Relaxed surfaces of MgZn7Se8 (F-43m)

Miller indices refer to the conventional cell with roughly a = 11.5 Å. A slab's termination, or an adsorbate's site, needn't be the most stable one. Unless it was free, the lattice is the bulk crystal's, which may come from another functional.

A (110) slab (3 Mg, 24 Se and 21 Zn atoms), relaxed in r2SCAN with the first 16 atoms held:
48
Lattice="8.0637 0 0 0 11.4038 0 0 0 24.4483" pbc="T T F"
Zn 2.017 2.851 11.24
Zn 6.047 2.851 11.24
Se 4.032 4.242 11.192
Se 0 4.276 11.242
Zn 2.015 8.553 11.241
Zn 6.048 8.553 11.241
Se 4.032 9.978 11.239
Se 0 9.944 11.289
Zn 0 -0.001 13.256
Zn 4.032 0 13.256
Se 2.015 1.426 13.256
Se 6.049 1.426 13.256
Zn 0 5.703 13.256
Mg 4.032 5.702 13.256
Se 1.967 7.162 13.256
Se 6.096 7.162 13.256
Se 4.032 4.412 7.048
Se 0 9.918 6.973
Se 0 4.376 7.103
Se 4.032 10.032 7.113
Zn 2.038 3.282 7.706
Zn 6.026 3.282 7.706
Zn 2.019 8.879 7.687
Zn 6.044 8.879 7.687
Zn 4.032 5.651 9.144
Mg 0 11.336 9.098
Se 2.061 1.433 9.231
Se 6.003 1.433 9.231
Zn 0 5.657 9.172
Zn 4.032 11.359 9.16
Se 2.019 7.079 9.273
Se 6.044 7.079 9.273
Se 0 4.229 15.235
Se 0 9.933 15.229
Se 4.032 4.21 15.314
Zn 2.011 8.521 15.327
Zn 6.053 8.521 15.327
Se 4.032 9.962 15.254
Zn 2.017 2.789 15.363
Zn 6.046 2.789 15.363
Zn 4.032 0.407 16.796
Zn 0 6.085 16.756
Zn 4.032 6.085 16.802
Mg 0 0.345 16.945
Se 2.01 7.215 17.387
Se 6.054 7.215 17.387
Se 2.087 1.58 17.468
Se 5.976 1.58 17.468

A (100) slab (2 Mg, 16 Se and 14 Zn atoms), relaxed in r2SCAN:
32
Lattice="8.0637 0 0 0 8.0637 0 0 0 25.7238" pbc="T T F"
Se 5.966 0.183 8.423
Zn 2.085 2.058 8.372
Zn 5.979 6.006 8.372
Se 2.098 7.881 8.423
Se 6.046 3.776 8.596
Se 2.018 4.288 8.596
Mg 0 0 9.923
Zn 4.032 0 9.974
Zn 0 4.032 10.048
Zn 4.032 4.032 10.051
Se 4.011 1.996 11.444
Se 4.053 6.067 11.444
Se 0.021 2.034 11.471
Se 8.042 6.03 11.471
Zn 6.045 2.013 12.835
Zn 2.019 6.051 12.835
Zn 2.019 2.013 12.889
Zn 6.045 6.051 12.889
Se 6.028 0.021 14.28
Se 6.066 4.01 14.253
Se 1.998 4.053 14.253
Se 2.036 8.043 14.28
Zn 0 0 15.672
Zn 0 4.032 15.676
Zn 4.032 0 15.75
Mg 4.032 4.032 15.801
Se 0.256 2.014 17.128
Se 7.808 6.05 17.128
Se 3.849 1.934 17.301
Se 4.214 6.129 17.301
Zn 6.09 1.947 17.351
Zn 1.974 6.117 17.351

A (331) slab (4 Mg, 32 Se and 28 Zn atoms), relaxed in r2SCAN with the first 32 atoms held:
64
Lattice="8.0637 0 0 4.0318 17.5744 0 0 0 23.8439" pbc="T T F"
Se 4.032 -0.001 9.817
Se 2.017 8.788 9.815
Se 6.047 8.788 9.815
Se 4.032 17.53 9.776
Zn 4.032 7.399 10.143
Zn 8.064 7.4 10.143
Zn 6.047 16.187 10.142
Zn 10.08 16.187 10.142
Se 2.065 3.271 11.116
Se 5.999 3.271 11.116
Se 4.032 12.024 11.123
Se 8.064 12.002 11.179
Mg 8.064 1.85 11.451
Zn 4.032 1.851 11.451
Zn 6.048 10.637 11.451
Zn 10.079 10.637 11.451
Se 4.032 6.43 12.392
Se 8.064 6.474 12.433
Se 6.049 15.263 12.432
Se 10.079 15.263 12.432
Zn 2.017 5.087 12.758
Zn 6.047 5.087 12.758
Zn 4.032 13.875 12.759
Zn 8.064 13.874 12.759
Se 4.032 0.924 13.739
Se 6.096 9.746 13.732
Se 10.031 9.746 13.732
Se 8.064 0.903 13.795
Mg 4.032 8.325 14.067
Zn 8.064 8.326 14.067
Zn 6.047 17.112 14.068
Zn 10.08 17.112 14.068
Se 8.064 11.102 7.013
Se 2.016 2.487 7.139
Se 6.048 2.487 7.139
Se 4.032 11.255 7.132
Zn 8.064 1.553 7.946
Zn 6.041 10.284 7.902
Zn 10.086 10.284 7.902
Zn 4.032 1.574 7.96
Se 4.032 5.745 8.416
Se 8.064 5.693 8.485
Se 6.015 14.5 8.467
Se 10.112 14.5 8.467
Zn 2.038 4.418 8.659
Zn 6.026 4.418 8.659
Mg 8.064 13.081 8.664
Zn 4.032 13.188 8.661
Zn 4.032 2.984 14.827
Zn 6.034 11.799 14.813
Zn 10.094 11.799 14.813
Zn 8.064 2.974 14.858
Se 2.015 4.201 15.21
Se 6.049 4.201 15.21
Se 4.032 13.036 15.225
Se 8.064 12.974 15.204
Zn 4.032 15.293 16.149
Zn 2.012 6.417 16.174
Zn 6.052 6.417 16.174
Mg 8.064 15.283 16.185
Se 8.064 7.622 16.461
Se 5.98 16.54 16.494
Se 10.148 16.54 16.494
Se 4.032 7.571 16.566

A (210) slab (4 Mg, 32 Se and 28 Zn atoms), relaxed in r2SCAN with the first 28 atoms held:
64
Lattice="11.4038 0 0 -5.7019 12.7498 0 0 0 24.5663" pbc="T T F"
Mg 0 0 10.348
Zn 5.702 0 10.348
Zn -2.851 6.374 10.347
Zn 2.851 6.376 10.348
Se 7.162 4.447 10.939
Se 1.426 4.462 10.984
Se -1.426 10.836 10.986
Se 4.242 10.791 11.001
Zn 2.851 2.55 11.624
Zn 8.553 2.55 11.622
Zn 0.001 8.925 11.623
Zn 5.701 8.925 11.623
Se 4.242 7.059 12.245
Se 7.128 0.638 12.261
Se 1.46 0.653 12.306
Se -1.426 7.013 12.26
Zn 0 5.1 12.898
Mg 5.702 5.1 12.898
Zn -2.851 11.476 12.898
Zn 2.851 11.474 12.897
Se 9.978 3.186 13.536
Se 1.46 9.547 13.489
Se -4.276 9.562 13.534
Se 4.242 3.141 13.551
Zn 0.001 1.275 14.173
Zn 5.701 1.275 14.173
Zn -2.851 7.649 14.174
Zn 2.851 7.65 14.172
Se 1.094 3.383 7.14
Se 3.985 9.946 7.249
Se -4.326 12.226 8.238
Zn 2.262 1.702 8.307
Zn -1.032 3.294 8.25
Se -1.835 5.548 8.266
Se 4.133 5.918 8.31
Zn 1.851 9.69 8.291
Se 0.984 11.93 8.274
Zn 5.056 8.165 8.379
Mg 0.674 5.496 8.617
Zn 3.324 11.85 8.817
Zn 5.293 4.201 9.459
Zn -3.236 10.549 9.452
Se 9.533 1.522 9.554
Se 1.08 7.93 9.622
Se 4.271 2.007 9.672
Se 7.119 8.365 9.678
Se -1.297 11.953 14.731
Se 7.302 5.578 14.807
Se 1.343 5.818 14.869
Se 4.2 12.206 14.856
Zn 2.362 3.682 14.995
Zn 5.238 10.083 14.974
Zn 2.877 0.536 15.738
Zn 8.744 3.429 15.768
Zn 5.776 6.94 15.762
Mg 0.163 9.887 15.787
Se 6.914 1.911 16.161
Se -1.703 8.221 16.214
Se 4.106 8.395 16.231
Se 1.235 1.998 16.26
Zn -0.754 6.081 16.438
Zn 2.162 12.52 16.474
Se -1.29 4.135 17.505
Se 1.637 10.625 17.598
